Relaxed surfaces of LiGePd6 (Fm-3m)

Miller indices refer to the conventional cell with roughly a = 7.7 Å. A slab's termination, or an adsorbate's site, needn't be the most stable one. Unless it was free, the lattice is the bulk crystal's, which may come from another functional.

A (111) slab (3 Ge, 3 Li and 18 Pd atoms), relaxed in r2SCAN with the first 8 atoms held:
24
Lattice="5.475 0 0 -2.7375 4.7415 0 0 0 25.4558" pbc="T T F"
Pd 0 1.58 11.61
Ge 2.738 1.58 11.61
Pd -1.369 3.951 11.61
Pd 1.369 3.951 11.61
Pd 1.369 0.79 13.845
Pd 4.106 0.79 13.845
Li 0 3.161 13.845
Pd 2.738 3.161 13.845
Pd 1.364 0.788 7.123
Pd 4.111 0.788 7.123
Pd 2.738 3.166 7.123
Ge 0 3.161 7.362
Li 0 0 9.351
Pd 2.738 0.008 9.391
Pd 1.375 2.367 9.391
Pd 4.1 2.367 9.391
Ge 0 0 16.043
Pd 2.738 0.005 16.075
Pd 1.373 2.368 16.075
Pd 4.102 2.368 16.075
Pd 0 1.562 18.266
Pd -1.385 3.961 18.266
Pd 1.385 3.961 18.266
Li 2.738 1.58 18.406

A (100) slab (3 Ge, 3 Li and 18 Pd atoms), relaxed in r2SCAN with the first 8 atoms held:
24
Lattice="5.475 0 0 0 5.475 0 0 0 23.9585" pbc="T T F"
Pd 1.369 1.369 11.011
Pd 4.106 1.369 11.011
Pd 1.369 4.106 11.011
Pd 4.106 4.106 11.011
Ge 0 0 12.947
Pd 2.738 0 12.947
Pd 0 2.738 12.947
Li 2.738 2.738 12.947
Pd 1.376 1.376 7.216
Pd 4.099 1.376 7.216
Pd 1.376 4.099 7.216
Pd 4.099 4.099 7.216
Ge 2.738 2.738 9.049
Li 0 0 9.071
Pd 2.738 0 9.108
Pd 0 2.738 9.108
Pd 1.36 1.36 14.896
Pd 4.115 1.36 14.896
Pd 1.36 4.115 14.896
Pd 4.115 4.115 14.896
Ge 2.738 2.738 16.575
Li 0 0 16.809
Pd 2.738 0 16.851
Pd 0 2.738 16.851

A (331) slab (6 Ge, 6 Li and 36 Pd atoms), relaxed in r2SCAN with the first 16 atoms held:
48
Lattice="5.475 0 0 2.7375 11.9325 0 0 0 24.0498" pbc="T T F"
Pd 2.738 5.024 10.693
Ge 5.475 5.024 10.693
Pd 4.106 10.99 10.693
Pd 6.844 10.99 10.693
Pd 2.738 1.256 11.581
Li 5.475 1.256 11.581
Pd 4.106 7.222 11.581
Pd 6.844 7.222 11.581
Pd 1.369 3.454 12.469
Pd 4.106 3.454 12.469
Ge 2.738 9.42 12.469
Pd 5.475 9.42 12.469
Li 2.738 5.652 13.357
Pd 5.475 5.652 13.357
Pd 4.106 11.618 13.357
Pd 6.844 11.618 13.357
Pd 5.475 8.172 7.156
Pd 1.397 2.081 7.27
Pd 4.078 2.081 7.27
Ge 2.738 8.256 7.47
Li 2.738 4.397 7.948
Pd 4.117 10.378 8.002
Pd 6.833 10.378 8.002
Pd 5.475 4.394 8.084
Pd 5.475 0.583 8.947
Pd 4.104 6.598 8.878
Pd 6.846 6.598 8.878
Ge 2.738 0.572 8.956
Pd 1.368 2.832 9.816
Pd 4.107 2.832 9.816
Li 5.475 8.808 9.766
Pd 2.738 8.811 9.872
Ge 2.738 1.849 14.001
Pd 4.098 7.824 14.219
Pd 6.852 7.824 14.219
Pd 5.475 1.916 14.399
Pd 2.738 9.983 15.065
Li 5.475 9.978 15.081
Pd 1.343 4.255 15.229
Pd 4.132 4.255 15.229
Ge 5.475 6.407 15.88
Pd 1.364 0.086 16.07
Pd 4.111 0.086 16.07
Pd 2.738 6.325 16.145
Pd 2.738 2.311 16.331
Pd 4.143 8.481 16.836
Pd 6.807 8.481 16.836
Li 5.475 2.477 16.892

A (110) slab (4 Ge, 4 Li and 24 Pd atoms), relaxed in r2SCAN with the first 16 atoms held:
32
Lattice="5.475 0 0 0 7.7428 0 0 0 23.8613" pbc="T T F"
Pd 1.369 1.936 9.878
Pd 4.106 1.936 9.878
Pd 1.369 5.807 9.878
Pd 4.106 5.807 9.878
Li 0 0 11.246
Pd 2.738 0 11.246
Ge 0 3.871 11.246
Pd 2.738 3.871 11.246
Pd 1.369 1.936 12.615
Pd 4.106 1.936 12.615
Pd 1.369 5.807 12.615
Pd 4.106 5.807 12.615
Pd 0 0 13.984
Ge 2.738 0 13.984
Pd 0 3.871 13.984
Li 2.738 3.871 13.984
Pd 1.397 1.812 7.209
Pd 4.078 1.812 7.209
Pd 1.397 5.93 7.209
Pd 4.078 5.93 7.209
Li 2.738 3.871 8.411
Ge 2.738 0 8.538
Pd 0 3.871 8.453
Pd 0 0 8.572
Pd 1.36 1.999 15.415
Pd 4.115 1.999 15.415
Pd 1.36 5.744 15.415
Pd 4.115 5.744 15.415
Pd 2.738 0 16.478
Ge 0 3.871 16.47
Li 0 0 16.692
Pd 2.738 3.871 16.799
